Relaxed structures: I41/amd Sn(110) on Pm-3m YAg(110)

7 cells of Sn(110) on 5 of YAg(110), with [1-1-3] along [1-11]; the film is strained by +1.1% and −1.0% in the plane and +0.1% along its normal. The learned potential PET-MAD placed the film on the substrate, for up to three pairs of terminations. DFT then relaxed up to 6 Å on each side of the interface, with the rest of the substrate held and the rest of the film rigid, and the same atoms of each slab alone.

The interface (Ag25Sn42Y25), relaxed in r2SCAN+rVV10:
92
Lattice="3.61 5.1053 0 -10.83 10.2106 0 0 0 35.84" pbc="T T F"
Y -3.609 5.102 6.509
Y 0.001 5.102 6.509
Y -7.219 10.208 6.509
Y -3.609 10.208 6.509
Y -7.219 15.313 6.509
Ag -1.806 2.549 6.725
Ag 1.804 2.549 6.725
Ag -5.416 7.654 6.725
Ag -1.806 7.654 6.725
Ag -5.416 12.76 6.725
Ag -1.804 5.102 8.981
Ag 1.806 5.102 8.981
Ag -9.024 10.207 8.981
Ag -5.414 10.207 8.981
Ag -1.804 10.207 8.981
Y -0.001 2.548 9.089
Y -7.221 7.653 9.089
Y -3.611 7.653 9.089
Y -0.001 7.653 9.089
Y -7.221 12.758 9.089
Y 0 0 11.622
Ag -1.805 2.553 11.622
Ag 1.805 2.553 11.622
Y -3.61 5.105 11.622
Y 0 5.105 11.622
Ag -5.415 7.658 11.622
Ag -1.805 7.658 11.622
Y -7.22 10.211 11.622
Y -3.61 10.211 11.622
Ag -5.415 12.763 11.622
Y 0.004 2.619 14.111
Y -0.022 7.605 14.099
Ag -5.43 10.192 14.052
Y -7.152 12.858 14.127
Y -7.223 7.636 14.178
Y -3.673 7.552 14.154
Ag -9.018 10.319 14.152
Ag -1.778 10.089 14.279
Ag 1.839 5.157 14.414
Ag -1.881 5.066 14.547
Ag -1.867 2.584 16.46
Ag -1.779 7.497 16.472
Ag -8.925 12.9 16.464
Y -3.724 10.049 16.64
Y -7.197 10.34 16.604
Ag -5.265 12.795 16.747
Ag -5.651 7.592 16.768
Y -10.704 10.354 16.825
Y -3.76 5.017 17.017
Y 0.06 5.062 16.967
Sn -0.408 2.688 18.929
Sn -3.212 7.514 18.903
Sn 0.032 7.502 18.916
Sn -8.138 13.653 19.085
Sn -6.066 5.952 19.247
Sn -8.671 9.448 19.175
Sn -5.521 10.217 19.212
Sn -3.299 4.769 20.665
Sn -0.243 5.125 20.822
Sn 2.798 5.81 21.047
Sn -8.537 11.655 21.164
Sn -5.396 12.44 21.174
Sn -5.856 8.109 21.252
Sn -2.607 8.937 21.396
Sn -1.977 2.675 23.129
Sn 1.061 3.336 23.195
Sn -4.432 6.311 23.202
Sn -1.327 6.981 23.186
Sn -6.692 14.256 23.21
Sn -7.195 9.921 23.253
Sn -4.114 10.706 23.267
Sn -1.658 4.819 25.271
Sn 1.437 5.548 25.271
Sn -7.331 7.736 25.271
Sn -4.236 8.466 25.271
Sn -1.142 9.195 25.271
Sn -9.909 11.383 25.271
Sn -6.815 12.112 25.271
Sn -0.377 2.993 27.375
Sn -6.049 5.91 27.375
Sn -2.955 6.64 27.375
Sn 0.139 7.369 27.375
Sn -8.628 9.557 27.375
Sn -5.534 10.286 27.375
Sn -8.112 13.933 27.375
Sn -0.615 0.8 29.369
Sn -3.194 4.447 29.369
Sn -0.1 5.176 29.369
Sn -5.772 8.094 29.369
Sn -2.678 8.823 29.369
Sn -8.351 11.74 29.369
Sn -5.257 12.47 29.369

The strained slab of I41/amd Sn(110) alone (Sn42), relaxed in r2SCAN+rVV10:
42
Lattice="3.61 5.1053 0 -10.83 10.2106 0 0 0 24" pbc="T T F"
Sn 0.205 2.836 6.806
Sn -5.467 5.753 6.806
Sn -2.373 6.482 6.806
Sn 0.721 7.212 6.806
Sn -8.046 9.4 6.805
Sn -4.952 10.13 6.806
Sn -7.53 13.776 6.806
Sn -3.364 4.314 8.756
Sn -0.27 5.043 8.756
Sn 2.824 5.772 8.755
Sn -5.943 7.961 8.755
Sn -2.849 8.69 8.755
Sn -8.521 11.607 8.755
Sn -5.427 12.337 8.755
Sn -1.617 2.626 10.954
Sn 1.477 3.355 10.954
Sn -4.196 6.272 10.954
Sn -1.102 7.002 10.954
Sn -6.775 9.919 10.954
Sn -3.68 10.648 10.954
Sn -6.259 14.295 10.954
Sn 0.828 1.205 13.018
Sn -1.751 4.852 13.018
Sn 1.343 5.581 13.018
Sn -7.424 7.769 13.018
Sn -4.33 8.499 13.018
Sn -1.235 9.228 13.018
Sn -6.908 12.145 13.018
Sn -0.47 3.026 15.122
Sn 2.624 3.756 15.122
Sn -6.143 5.944 15.122
Sn -3.049 6.673 15.122
Sn 0.046 7.402 15.122
Sn -8.722 9.59 15.122
Sn -5.627 10.32 15.122
Sn -0.709 0.834 17.117
Sn -3.287 4.48 17.117
Sn -0.193 5.21 17.117
Sn -5.866 8.127 17.117
Sn -2.772 8.856 17.117
Sn -8.444 11.774 17.117
Sn -5.35 12.503 17.117
